Relaxed surfaces of Nb9C6Se6Cs (P-31m)

Miller indices refer to the conventional cell with roughly a = 5.6 Å, c = 14.8 Å. A slab's termination, or an adsorbate's site, needn't be the most stable one. Unless it was free, the lattice is the bulk crystal's, which may come from another functional.

A (0001) slab with O added as an adsorbate (12 C, 2 Cs, 18 Nb, 1 O and 12 Se atoms), relaxed in r2SCAN with the first 37 atoms held:
45
Lattice="5.6283 0 0 0 9.7484 0 0 0 31.1983" pbc="T T F"
Cs 0.025 0 7.289
Se 3.722 0 10.038
Se 0.945 1.652 10.047
Se 3.754 3.255 10.018
Se 0.942 4.874 10.022
Se 3.754 6.493 10.018
Se 0.945 8.096 10.047
Nb 4.683 1.636 11.842
Nb 1.882 3.265 11.842
Nb 4.689 4.874 11.833
Nb 1.882 6.484 11.842
Nb 4.683 8.113 11.842
Nb 1.87 0 11.851
C 3.742 0 13.061
C 0.933 1.626 13.064
C 3.757 3.248 13.067
C 0.941 4.874 13.07
C 3.757 6.501 13.067
C 0.933 8.123 13.064
Nb 5.615 0 14.347
Nb 0.006 3.25 14.344
Nb 0.006 6.499 14.344
Nb 2.809 1.624 14.354
Nb 2.828 4.874 14.352
Nb 2.809 8.124 14.354
C 1.873 0 15.629
C 4.686 1.627 15.632
C 1.881 3.248 15.634
C 4.7 4.874 15.637
C 1.881 6.5 15.634
C 4.686 8.122 15.632
Nb 0.944 4.874 16.847
Nb 3.753 0 16.866
Nb 0.932 1.609 16.856
Nb 3.759 3.238 16.856
Nb 3.759 6.51 16.856
Nb 0.932 8.139 16.856
Se 4.7 1.62 18.584
Se 1.858 3.243 18.648
Se 4.703 4.886 18.663
Se 1.879 6.502 18.668
Se 4.692 8.124 18.68
Se 1.873 9.743 18.683
O 4.721 1.695 20.275
Cs 3.349 3.57 21.651

A (0001) slab with O added as an adsorbate (12 C, 2 Cs, 18 Nb, 1 O and 12 Se atoms), relaxed in r2SCAN with the first 37 atoms held:
45
Lattice="5.6283 0 0 0 9.7484 0 0 0 31.1983" pbc="T T F"
Cs 0.025 0 7.289
Se 3.722 0 10.038
Se 0.945 1.652 10.047
Se 3.754 3.255 10.018
Se 0.942 4.874 10.022
Se 3.754 6.493 10.018
Se 0.945 8.096 10.047
Nb 4.683 1.636 11.842
Nb 1.882 3.265 11.842
Nb 4.689 4.874 11.833
Nb 1.882 6.484 11.842
Nb 4.683 8.113 11.842
Nb 1.87 0 11.851
C 3.742 0 13.061
C 0.933 1.626 13.064
C 3.757 3.248 13.067
C 0.941 4.874 13.07
C 3.757 6.501 13.067
C 0.933 8.123 13.064
Nb 5.615 0 14.347
Nb 0.006 3.25 14.344
Nb 0.006 6.499 14.344
Nb 2.809 1.624 14.354
Nb 2.828 4.874 14.352
Nb 2.809 8.124 14.354
C 1.873 0 15.629
C 4.686 1.627 15.632
C 1.881 3.248 15.634
C 4.7 4.874 15.637
C 1.881 6.5 15.634
C 4.686 8.122 15.632
Nb 0.944 4.874 16.847
Nb 3.753 0 16.866
Nb 0.932 1.609 16.856
Nb 3.759 3.238 16.856
Nb 3.759 6.51 16.856
Nb 0.932 8.139 16.856
Se 1.878 0 18.601
Se 4.689 1.62 18.685
Se 1.87 3.226 18.653
Se 4.713 4.874 18.664
Se 1.87 6.522 18.653
Se 4.689 8.129 18.685
O 1.877 0 20.266
Cs 2.739 4.874 21.475

A (0001) slab with O added as an adsorbate (12 C, 2 Cs, 18 Nb, 1 O and 12 Se atoms), relaxed in r2SCAN with the first 37 atoms held:
45
Lattice="5.6283 0 0 0 9.7484 0 0 0 31.1983" pbc="T T F"
Cs 0.025 0 7.289
Se 3.722 0 10.038
Se 0.945 1.652 10.047
Se 3.754 3.255 10.018
Se 0.942 4.874 10.022
Se 3.754 6.493 10.018
Se 0.945 8.096 10.047
Nb 4.683 1.636 11.842
Nb 1.882 3.265 11.842
Nb 4.689 4.874 11.833
Nb 1.882 6.484 11.842
Nb 4.683 8.113 11.842
Nb 1.87 0 11.851
C 3.742 0 13.061
C 0.933 1.626 13.064
C 3.757 3.248 13.067
C 0.941 4.874 13.07
C 3.757 6.501 13.067
C 0.933 8.123 13.064
Nb 5.615 0 14.347
Nb 0.006 3.25 14.344
Nb 0.006 6.499 14.344
Nb 2.809 1.624 14.354
Nb 2.828 4.874 14.352
Nb 2.809 8.124 14.354
C 1.873 0 15.629
C 4.686 1.627 15.632
C 1.881 3.248 15.634
C 4.7 4.874 15.637
C 1.881 6.5 15.634
C 4.686 8.122 15.632
Nb 0.944 4.874 16.847
Nb 3.753 0 16.866
Nb 0.932 1.609 16.856
Nb 3.759 3.238 16.856
Nb 3.759 6.51 16.856
Nb 0.932 8.139 16.856
Se 1.878 3.22 18.649
Se 4.693 4.875 18.588
Se 1.878 6.528 18.649
Se 1.873 0 18.676
Se 4.692 1.617 18.68
Se 4.692 8.132 18.681
O 4.679 4.876 20.297
Cs 1.839 4.876 21.587

A (0001) slab (12 C, 2 Cs, 18 Nb and 12 Se atoms), relaxed in r2SCAN with the first 37 atoms held:
44
Lattice="5.6283 0 0 0 9.7484 0 0 0 31.1983" pbc="T T F"
Cs 0.025 0 7.289
Se 3.722 0 10.038
Se 0.945 1.652 10.047
Se 3.754 3.255 10.018
Se 0.942 4.874 10.022
Se 3.754 6.493 10.018
Se 0.945 8.096 10.047
Nb 4.683 1.636 11.842
Nb 1.882 3.265 11.842
Nb 4.689 4.874 11.833
Nb 1.882 6.484 11.842
Nb 4.683 8.113 11.842
Nb 1.87 0 11.851
C 3.742 0 13.061
C 0.933 1.626 13.064
C 3.757 3.248 13.067
C 0.941 4.874 13.07
C 3.757 6.501 13.067
C 0.933 8.123 13.064
Nb 5.615 0 14.347
Nb 0.006 3.25 14.344
Nb 0.006 6.499 14.344
Nb 2.809 1.624 14.354
Nb 2.828 4.874 14.352
Nb 2.809 8.124 14.354
C 1.873 0 15.629
C 4.686 1.627 15.632
C 1.881 3.248 15.634
C 4.7 4.874 15.637
C 1.881 6.5 15.634
C 4.686 8.122 15.632
Nb 0.944 4.874 16.847
Nb 3.753 0 16.866
Nb 0.932 1.609 16.856
Nb 3.759 3.238 16.856
Nb 3.759 6.51 16.856
Nb 0.932 8.139 16.856
Se 4.701 1.598 18.668
Se 1.851 3.246 18.657
Se 4.707 4.899 18.653
Se 1.88 6.504 18.667
Se 4.691 8.126 18.676
Se 1.877 9.746 18.679
Cs 3.744 3.286 21.41

A (0001) slab with O added as an adsorbate (12 C, 2 Cs, 18 Nb, 1 O and 12 Se atoms), relaxed in HSE06+D4 with the first 37 atoms held:
45
Lattice="5.6283 0 0 0 9.7484 0 0 0 31.1983" pbc="T T F"
Cs 0.025 0 7.289
Se 3.722 0 10.038
Se 0.945 1.652 10.047
Se 3.754 3.255 10.018
Se 0.942 4.874 10.022
Se 3.754 6.493 10.018
Se 0.945 8.096 10.047
Nb 4.683 1.636 11.842
Nb 1.882 3.265 11.842
Nb 4.689 4.874 11.833
Nb 1.882 6.484 11.842
Nb 4.683 8.113 11.842
Nb 1.87 0 11.851
C 3.742 0 13.061
C 0.933 1.626 13.064
C 3.757 3.248 13.067
C 0.941 4.874 13.07
C 3.757 6.501 13.067
C 0.933 8.123 13.064
Nb 5.615 0 14.347
Nb 0.006 3.25 14.344
Nb 0.006 6.499 14.344
Nb 2.809 1.624 14.354
Nb 2.828 4.874 14.352
Nb 2.809 8.124 14.354
C 1.873 0 15.629
C 4.686 1.627 15.632
C 1.881 3.248 15.634
C 4.7 4.874 15.637
C 1.881 6.5 15.634
C 4.686 8.122 15.632
Nb 0.944 4.874 16.847
Nb 3.753 0 16.866
Nb 0.932 1.609 16.856
Nb 3.759 3.238 16.856
Nb 3.759 6.51 16.856
Nb 0.932 8.139 16.856
Se 4.7 1.619 18.553
Se 1.857 3.243 18.617
Se 4.703 4.886 18.632
Se 1.877 6.503 18.639
Se 4.691 8.124 18.651
Se 1.873 9.744 18.653
O 4.718 1.691 20.234
Cs 3.354 3.55 21.591
